Relaxed point defects in InSiTe3 (P-31m)

Each is one defect in a periodic cell, named by the atoms that it adds and removes. Nearby atoms may have rearranged, and its site needn't be the most stable one. Unless it was free, the lattice is the bulk crystal's, which may come from another functional.

In in place of one Te atom (In11Si10Te29, charge +2, atomic moments summing to 0.6 μB), relaxed in r2SCAN+rVV10:
50
Lattice="-3.5382 -6.1283 7.2124 -10.6146 6.1283 0 -10.6146 -6.1283 -7.2124" pbc="T T T"
Si -10.495 -6.087 -5.845
Te -15.512 -2.062 -5.35
Te -11.83 -4.015 -5.275
In -18.607 0.587 -4.344
Te -19.906 -1.917 -2.102
Te -20.148 -6.173 -1.986
Te -13.04 -10.168 -1.931
Te -16.57 -8.227 -1.926
Te -13.063 -6.139 -1.922
Te -16.575 -4.035 -1.895
Te -9.412 -4.039 -1.939
Te -12.961 -2.113 -1.904
Te -5.864 -2.146 -1.904
Te -9.502 -0.016 -1.924
Te -12.952 2.067 -1.915
Te -16.528 -0.025 -1.822
Si -17.752 -6.136 -1.194
Si -10.646 -6.108 -1.221
Si -7.1 -0.078 -1.198
Si -14.1 -0.013 -1.143
In -21.142 -3.876 -0.447
In -14.262 -8.159 -0.022
In -14.166 -4.107 -0.01
In -7.041 -4.053 0.046
In -3.504 -2.05 0.013
In -10.671 -1.953 0.038
In -10.651 2.039 0.026
In -3.518 1.979 0.019
In -17.658 -2.064 0.059
Si -10.579 -6.157 1.094
Si -17.79 -6.15 1.125
Si -7.073 0 1.115
Si -14.177 -0.011 1.173
Te -11.797 -8.291 1.731
Te -19.157 -4.139 1.821
Te -8.268 2.113 1.823
Te -8.19 -6.161 1.875
Te -15.386 -6.116 1.89
Te -11.808 -4.112 1.88
Te -4.704 -4.033 1.929
Te -15.318 -2.124 1.939
Te -8.296 -2.062 1.886
Te -11.776 0.003 1.936
Te -4.689 -0.013 1.903
Te -11.764 4.068 1.967
Te -9.326 -4.23 5.163
Te -5.82 -6.159 5.406
Te -12.951 -2.094 5.366
Si -14.046 -0.005 6.253
In -10.479 -2.312 6.929
